Relaxed structures from a DFT study of the reaction GeH2(g) → GeH2* (addition to dangling bonds; the Ge atom bridges the two sites) at two neighbouring rebonded atoms at a step's foot (bare Si and bare Si) on otherwise H-covered Si(001)-2×1 with rebonded SB steps

They can include metastable forms and reference structures, such as a clean host or a free molecule. Learned potentials proposed many of the starting structures, and made any amorphous part.

A slab (GeH92Si204), relaxed in r2SCAN+rVV10 with the first 128 atoms held:
297
Lattice="15.3748 0 0 0 30.7495 0 0 0 25" pbc="T T F"
H 1.922 0.789 6
H 5.766 0.789 6
H 9.609 0.789 6
H 13.453 0.789 6
H 1.922 3.055 6
H 5.766 3.055 6
H 9.609 3.055 6
H 13.453 3.055 6
H 1.922 4.633 6
H 5.766 4.633 6
H 9.609 4.633 6
H 13.453 4.633 6
H 1.922 6.899 6
H 5.766 6.899 6
H 9.609 6.899 6
H 13.453 6.899 6
H 1.922 8.476 6
H 5.766 8.476 6
H 9.609 8.476 6
H 13.453 8.476 6
H 1.922 10.742 6
H 5.766 10.742 6
H 9.609 10.742 6
H 13.453 10.742 6
H 1.922 12.32 6
H 5.766 12.32 6
H 9.609 12.32 6
H 13.453 12.32 6
H 1.922 14.586 6
H 5.766 14.586 6
H 9.609 14.586 6
H 13.453 14.586 6
H 1.922 16.164 6
H 5.766 16.164 6
H 9.609 16.164 6
H 13.453 16.164 6
H 1.922 18.43 6
H 5.766 18.43 6
H 9.609 18.43 6
H 13.453 18.43 6
H 1.922 20.007 6
H 5.766 20.007 6
H 9.609 20.007 6
H 13.453 20.007 6
H 1.922 22.273 6
H 5.766 22.273 6
H 9.609 22.273 6
H 13.453 22.273 6
H 1.922 23.851 6
H 5.766 23.851 6
H 9.609 23.851 6
H 13.453 23.851 6
H 1.922 26.117 6
H 5.766 26.117 6
H 9.609 26.117 6
H 13.453 26.117 6
H 1.922 27.695 6
H 5.766 27.695 6
H 9.609 27.695 6
H 13.453 27.695 6
H 1.922 29.961 6
H 5.766 29.961 6
H 9.609 29.961 6
H 13.453 29.961 6
Si 1.922 1.922 6.968
Si 5.766 1.922 6.968
Si 9.609 1.922 6.968
Si 13.453 1.922 6.968
Si 1.922 5.766 6.968
Si 5.766 5.766 6.968
Si 9.609 5.766 6.968
Si 13.453 5.766 6.968
Si 1.922 9.609 6.968
Si 5.766 9.609 6.968
Si 9.609 9.609 6.968
Si 13.453 9.609 6.968
Si 1.922 13.453 6.968
Si 5.766 13.453 6.968
Si 9.609 13.453 6.968
Si 13.453 13.453 6.968
Si 1.922 17.297 6.968
Si 5.766 17.297 6.968
Si 9.609 17.297 6.968
Si 13.453 17.297 6.968
Si 1.922 21.14 6.968
Si 5.766 21.14 6.968
Si 9.609 21.14 6.968
Si 13.453 21.14 6.968
Si 1.922 24.984 6.968
Si 5.766 24.984 6.968
Si 9.609 24.984 6.968
Si 13.453 24.984 6.968
Si 1.922 28.828 6.968
Si 5.766 28.828 6.968
Si 9.609 28.828 6.968
Si 13.453 28.828 6.968
Si 0 1.922 8.327
Si 3.844 1.922 8.327
Si 7.687 1.922 8.327
Si 11.531 1.922 8.327
Si 0 5.766 8.327
Si 3.844 5.766 8.327
Si 7.687 5.766 8.327
Si 11.531 5.766 8.327
Si 0 9.609 8.327
Si 3.844 9.609 8.327
Si 7.687 9.609 8.327
Si 11.531 9.609 8.327
Si 0 13.453 8.327
Si 3.844 13.453 8.327
Si 7.687 13.453 8.327
Si 11.531 13.453 8.327
Si 0 17.297 8.327
Si 3.844 17.297 8.327
Si 7.687 17.297 8.327
Si 11.531 17.297 8.327
Si 0 21.14 8.327
Si 3.844 21.14 8.327
Si 7.687 21.14 8.327
Si 11.531 21.14 8.327
Si 0 24.984 8.327
Si 3.844 24.984 8.327
Si 7.687 24.984 8.327
Si 11.531 24.984 8.327
Si 0 28.828 8.327
Si 3.844 28.828 8.327
Si 7.687 28.828 8.327
Si 11.531 28.828 8.327
Si 0 3.844 9.63
Si 3.843 3.844 9.63
Si 7.688 3.844 9.63
Si 11.531 3.844 9.63
Si 3.863 11.526 9.616
Si 7.666 11.525 9.617
Si 11.552 11.527 9.615
Si 15.356 11.527 9.614
Si 3.863 26.911 9.616
Si 7.668 26.911 9.616
Si 11.551 26.911 9.616
Si 15.355 26.911 9.616
Si 3.868 15.381 9.668
Si 7.662 15.38 9.669
Si 11.557 15.38 9.668
Si 15.351 15.38 9.669
Si 3.876 19.218 9.711
Si 7.654 19.218 9.711
Si 11.564 19.218 9.711
Si 15.342 19.218 9.711
Si 3.868 23.057 9.669
Si 7.662 23.057 9.669
Si 11.556 23.057 9.669
Si 15.35 23.057 9.669
Si -0.001 7.717 9.793
Si 3.845 7.717 9.794
Si 7.685 7.717 9.793
Si 11.534 7.717 9.793
Si 3.846 30.719 9.795
Si 7.685 30.719 9.795
Si 11.533 30.719 9.795
Si 15.373 30.719 9.795
Si 1.922 3.844 10.944
Si 5.766 3.843 10.944
Si 9.609 3.844 10.945
Si 13.453 3.844 10.945
Si 1.922 11.497 10.868
Si 9.608 11.496 10.869
Si 1.922 26.94 10.869
Si 9.609 26.94 10.869
Si 5.767 11.577 10.963
Si 13.454 11.58 10.955
Si 1.922 15.38 10.954
Si 9.61 15.384 10.951
Si 1.922 19.218 11.006
Si 9.609 19.22 11.006
Si 1.922 23.056 10.953
Si 9.609 23.057 10.953
Si 5.765 26.857 10.958
Si 13.453 26.857 10.958
Si 5.764 15.428 11.073
Si 13.453 15.428 11.074
Si 5.765 23.009 11.073
Si 13.453 23.009 11.073
Si 1.922 7.757 11.234
Si 5.765 7.775 11.243
Si 9.609 7.753 11.231
Si 13.454 7.775 11.243
Si 5.765 19.219 11.174
Si 13.453 19.219 11.174
Si 1.922 30.679 11.234
Si 5.766 30.659 11.245
Si 9.609 30.68 11.234
Si 13.453 30.659 11.245
Si 1.922 13.392 12.162
Si 9.611 13.394 12.158
Si 1.922 25.043 12.161
Si 9.609 25.044 12.161
Si 5.759 13.471 12.339
Si 13.458 13.468 12.338
Si 1.922 17.269 12.304
Si 9.61 17.271 12.304
Si 1.922 21.168 12.304
Si 9.609 21.169 12.304
Si 5.765 24.967 12.338
Si 13.453 24.967 12.338
Si 1.922 2.01 12.429
Si 5.766 2.003 12.427
Si 9.609 2.01 12.429
Si 13.453 2.004 12.427
Si 1.922 5.677 12.429
Si 5.766 5.682 12.426
Si 9.61 5.677 12.431
Si 13.452 5.684 12.428
Si 1.921 9.848 12.523
Si 9.61 9.84 12.52
Si 1.922 28.588 12.525
Si 9.609 28.588 12.525
Si 5.764 9.869 12.563
Si 13.457 9.876 12.551
Si 5.765 17.273 12.556
Si 13.453 17.273 12.556
Si 5.765 21.165 12.556
Si 13.453 21.165 12.556
Si 5.765 28.558 12.559
Si 13.453 28.558 12.559
Si 3.845 2.638 13.642
Si 7.686 2.638 13.642
Si 11.533 2.638 13.642
Si 15.373 2.638 13.642
Si -0.001 5.05 13.643
Si 3.845 5.049 13.642
Si 7.686 5.05 13.643
Si 11.533 5.05 13.645
Si 0.064 13.131 13.57
Si 3.778 13.131 13.57
Si 7.749 13.147 13.562
Si 11.47 13.147 13.563
Si 0.062 25.303 13.567
Si 3.781 25.303 13.567
Si 7.75 25.304 13.567
Si 11.469 25.304 13.567
Si 0.023 10.631 13.737
Si 3.818 10.631 13.737
Si 11.51 10.614 13.736
Si 7.713 10.65 13.701
Si 0.024 27.802 13.736
Si 3.82 27.802 13.736
Si 7.711 27.802 13.736
Si 11.507 27.802 13.736
Si 0.116 17.18 13.804
Si 3.728 17.18 13.805
Si 7.803 17.184 13.804
Si 11.416 17.185 13.804
Si 0.116 21.256 13.804
Si 3.728 21.256 13.804
Si 7.803 21.258 13.803
Si 11.416 21.258 13.803
Si 0.711 15.067 14.902
Si 3.131 15.066 14.902
Si 8.4 15.073 14.902
Si 10.82 15.073 14.901
Si 0.711 23.37 14.9
Si 3.132 23.37 14.9
Si 8.399 23.371 14.9
Si 10.819 23.371 14.9
H -0.001 2.112 15.04
H 3.844 2.112 15.039
H 7.687 2.112 15.039
H 11.532 2.111 15.039
H 0 5.576 15.04
H 3.845 5.575 15.039
H 7.686 5.576 15.04
H 11.532 5.575 15.043
Si 0.714 19.218 14.981
Si 3.129 19.218 14.981
Si 8.402 19.221 14.981
Si 10.816 19.222 14.981
H 0.041 10.137 15.145
H 3.799 10.141 15.147
H 0.04 28.293 15.146
H 3.804 28.293 15.146
H 7.727 28.293 15.146
H 11.492 28.293 15.146
Ge 11.474 9.723 15.912
H 0.226 15.067 16.315
H 3.615 15.067 16.315
H 7.914 15.07 16.315
H 11.308 15.068 16.313
H 0.227 23.369 16.314
H 3.616 23.369 16.314
H 7.914 23.37 16.314
H 11.304 23.37 16.314
H 0.221 19.219 16.391
H 3.622 19.219 16.391
H 7.908 19.22 16.39
H 11.31 19.221 16.391
H 10.22 10.077 16.722
H 12.715 10.043 16.756

A slab (GeH92Si204), relaxed in r2SCAN+rVV10 with the first 128 atoms held:
297
Lattice="15.3748 0 0 0 30.7495 0 0 0 25" pbc="T T F"
H 1.922 0.789 6
H 5.766 0.789 6
H 9.609 0.789 6
H 13.453 0.789 6
H 1.922 3.055 6
H 5.766 3.055 6
H 9.609 3.055 6
H 13.453 3.055 6
H 1.922 4.633 6
H 5.766 4.633 6
H 9.609 4.633 6
H 13.453 4.633 6
H 1.922 6.899 6
H 5.766 6.899 6
H 9.609 6.899 6
H 13.453 6.899 6
H 1.922 8.476 6
H 5.766 8.476 6
H 9.609 8.476 6
H 13.453 8.476 6
H 1.922 10.742 6
H 5.766 10.742 6
H 9.609 10.742 6
H 13.453 10.742 6
H 1.922 12.32 6
H 5.766 12.32 6
H 9.609 12.32 6
H 13.453 12.32 6
H 1.922 14.586 6
H 5.766 14.586 6
H 9.609 14.586 6
H 13.453 14.586 6
H 1.922 16.164 6
H 5.766 16.164 6
H 9.609 16.164 6
H 13.453 16.164 6
H 1.922 18.43 6
H 5.766 18.43 6
H 9.609 18.43 6
H 13.453 18.43 6
H 1.922 20.007 6
H 5.766 20.007 6
H 9.609 20.007 6
H 13.453 20.007 6
H 1.922 22.273 6
H 5.766 22.273 6
H 9.609 22.273 6
H 13.453 22.273 6
H 1.922 23.851 6
H 5.766 23.851 6
H 9.609 23.851 6
H 13.453 23.851 6
H 1.922 26.117 6
H 5.766 26.117 6
H 9.609 26.117 6
H 13.453 26.117 6
H 1.922 27.695 6
H 5.766 27.695 6
H 9.609 27.695 6
H 13.453 27.695 6
H 1.922 29.961 6
H 5.766 29.961 6
H 9.609 29.961 6
H 13.453 29.961 6
Si 1.922 1.922 6.968
Si 5.766 1.922 6.968
Si 9.609 1.922 6.968
Si 13.453 1.922 6.968
Si 1.922 5.766 6.968
Si 5.766 5.766 6.968
Si 9.609 5.766 6.968
Si 13.453 5.766 6.968
Si 1.922 9.609 6.968
Si 5.766 9.609 6.968
Si 9.609 9.609 6.968
Si 13.453 9.609 6.968
Si 1.922 13.453 6.968
Si 5.766 13.453 6.968
Si 9.609 13.453 6.968
Si 13.453 13.453 6.968
Si 1.922 17.297 6.968
Si 5.766 17.297 6.968
Si 9.609 17.297 6.968
Si 13.453 17.297 6.968
Si 1.922 21.14 6.968
Si 5.766 21.14 6.968
Si 9.609 21.14 6.968
Si 13.453 21.14 6.968
Si 1.922 24.984 6.968
Si 5.766 24.984 6.968
Si 9.609 24.984 6.968
Si 13.453 24.984 6.968
Si 1.922 28.828 6.968
Si 5.766 28.828 6.968
Si 9.609 28.828 6.968
Si 13.453 28.828 6.968
Si 0 1.922 8.327
Si 3.844 1.922 8.327
Si 7.687 1.922 8.327
Si 11.531 1.922 8.327
Si 0 5.766 8.327
Si 3.844 5.766 8.327
Si 7.687 5.766 8.327
Si 11.531 5.766 8.327
Si 0 9.609 8.327
Si 3.844 9.609 8.327
Si 7.687 9.609 8.327
Si 11.531 9.609 8.327
Si 0 13.453 8.327
Si 3.844 13.453 8.327
Si 7.687 13.453 8.327
Si 11.531 13.453 8.327
Si 0 17.297 8.327
Si 3.844 17.297 8.327
Si 7.687 17.297 8.327
Si 11.531 17.297 8.327
Si 0 21.14 8.327
Si 3.844 21.14 8.327
Si 7.687 21.14 8.327
Si 11.531 21.14 8.327
Si 0 24.984 8.327
Si 3.844 24.984 8.327
Si 7.687 24.984 8.327
Si 11.531 24.984 8.327
Si 0 28.828 8.327
Si 3.844 28.828 8.327
Si 7.687 28.828 8.327
Si 11.531 28.828 8.327
Si 0 3.844 9.63
Si 3.843 3.844 9.63
Si 7.688 3.844 9.63
Si 11.531 3.844 9.63
Si 3.863 11.526 9.616
Si 7.666 11.525 9.618
Si 11.552 11.526 9.615
Si 15.358 11.527 9.613
Si 3.863 26.911 9.616
Si 7.668 26.911 9.616
Si 11.551 26.911 9.616
Si 15.355 26.911 9.616
Si 3.867 15.381 9.668
Si 7.662 15.38 9.669
Si 11.557 15.381 9.668
Si 15.35 15.38 9.669
Si 3.876 19.218 9.711
Si 7.655 19.218 9.711
Si 11.564 19.218 9.711
Si 15.342 19.218 9.711
Si 3.869 23.056 9.669
Si 7.663 23.056 9.669
Si 11.556 23.057 9.669
Si 15.35 23.056 9.669
Si 3.845 7.717 9.794
Si 7.685 7.718 9.794
Si 11.533 7.717 9.794
Si 15.373 7.717 9.794
Si 3.846 30.719 9.795
Si 7.685 30.719 9.794
Si 11.533 30.719 9.795
Si 15.373 30.719 9.794
Si 1.922 3.844 10.944
Si 5.766 3.843 10.944
Si 9.609 3.843 10.945
Si 13.453 3.844 10.946
Si 1.922 11.497 10.869
Si 9.609 11.496 10.87
Si 1.922 26.94 10.869
Si 9.609 26.94 10.869
Si 5.767 11.578 10.962
Si 13.456 11.583 10.953
Si 1.921 15.38 10.954
Si 9.61 15.383 10.951
Si 1.922 19.218 11.006
Si 9.61 19.219 11.006
Si 1.922 23.056 10.953
Si 9.609 23.056 10.953
Si 5.766 26.857 10.958
Si 13.453 26.857 10.958
Si 5.764 15.429 11.073
Si 13.453 15.428 11.074
Si 5.766 23.009 11.073
Si 13.453 23.009 11.073
Si 1.921 7.757 11.234
Si 5.765 7.774 11.244
Si 9.609 7.753 11.233
Si 13.452 7.775 11.244
Si 5.765 19.218 11.174
Si 13.453 19.218 11.174
Si 1.922 30.679 11.234
Si 5.765 30.659 11.245
Si 9.609 30.679 11.234
Si 13.453 30.659 11.245
Si 1.92 13.392 12.162
Si 9.612 13.395 12.159
Si 1.922 25.043 12.161
Si 9.609 25.043 12.161
Si 5.758 13.471 12.339
Si 13.455 13.469 12.338
Si 1.922 17.269 12.304
Si 9.61 17.27 12.304
Si 1.922 21.168 12.304
Si 9.609 21.168 12.304
Si 5.766 24.966 12.338
Si 13.453 24.966 12.338
Si 1.922 2.01 12.429
Si 5.766 2.003 12.427
Si 9.609 2.009 12.428
Si 13.453 2.003 12.426
Si 1.921 5.677 12.429
Si 5.766 5.682 12.427
Si 9.61 5.676 12.431
Si 13.452 5.684 12.429
Si 1.92 9.848 12.525
Si 9.607 9.839 12.523
Si 13.457 9.88 12.548
Si 1.922 28.588 12.525
Si 9.609 28.588 12.525
Si 5.763 9.87 12.561
Si 5.765 17.272 12.556
Si 13.453 17.273 12.556
Si 5.765 21.165 12.556
Si 13.453 21.165 12.556
Si 5.765 28.557 12.559
Si 13.453 28.557 12.559
Si 3.845 2.638 13.642
Si 7.686 2.638 13.642
Si 11.533 2.637 13.641
Si 15.373 2.638 13.642
Si -0.001 5.049 13.643
Si 3.845 5.049 13.642
Si 7.686 5.049 13.643
Si 11.532 5.048 13.645
Si 0.062 13.131 13.57
Si 3.778 13.131 13.57
Si 7.749 13.148 13.56
Si 11.469 13.137 13.565
Si 0.062 25.303 13.567
Si 3.781 25.303 13.567
Si 7.75 25.303 13.567
Si 11.469 25.303 13.567
Si 0.022 10.632 13.736
Si 3.817 10.631 13.737
Si 11.519 10.634 13.735
Si 7.71 10.652 13.7
Si 0.024 27.802 13.736
Si 3.82 27.802 13.736
Si 7.711 27.802 13.736
Si 11.507 27.802 13.736
Si 0.115 17.18 13.804
Si 3.728 17.18 13.805
Si 7.803 17.183 13.803
Si 11.416 17.181 13.804
Si 0.116 21.256 13.804
Si 3.728 21.256 13.804
Si 7.803 21.257 13.803
Si 11.416 21.257 13.803
Si 0.71 15.067 14.902
Si 3.131 15.067 14.902
Si 8.4 15.072 14.902
Si 10.82 15.068 14.902
Si 0.712 23.369 14.9
Si 3.132 23.369 14.9
Si 8.399 23.37 14.9
Si 10.82 23.37 14.9
H -0.001 2.112 15.039
H 3.844 2.112 15.039
H 7.687 2.111 15.039
H 11.532 2.109 15.039
H 0 5.576 15.041
H 3.844 5.575 15.039
H 7.686 5.575 15.041
H 11.531 5.568 15.044
Si 0.714 19.218 14.981
Si 3.129 19.218 14.981
Si 8.402 19.22 14.98
Si 10.817 19.219 14.981
H 0.032 10.136 15.145
H 3.801 10.141 15.147
H 0.04 28.293 15.146
H 3.804 28.293 15.146
H 7.727 28.293 15.146
H 11.492 28.293 15.146
Ge 11.57 9.794 15.936
H 11.997 8.32 16.007
H 0.226 15.068 16.315
H 3.615 15.067 16.315
H 7.912 15.069 16.314
H 11.306 15.067 16.315
H 0.227 23.369 16.314
H 3.616 23.369 16.314
H 7.915 23.369 16.314
H 11.304 23.369 16.314
H 0.221 19.218 16.391
H 3.622 19.218 16.391
H 7.909 19.219 16.39
H 11.31 19.219 16.391
H 10.266 9.974 16.725
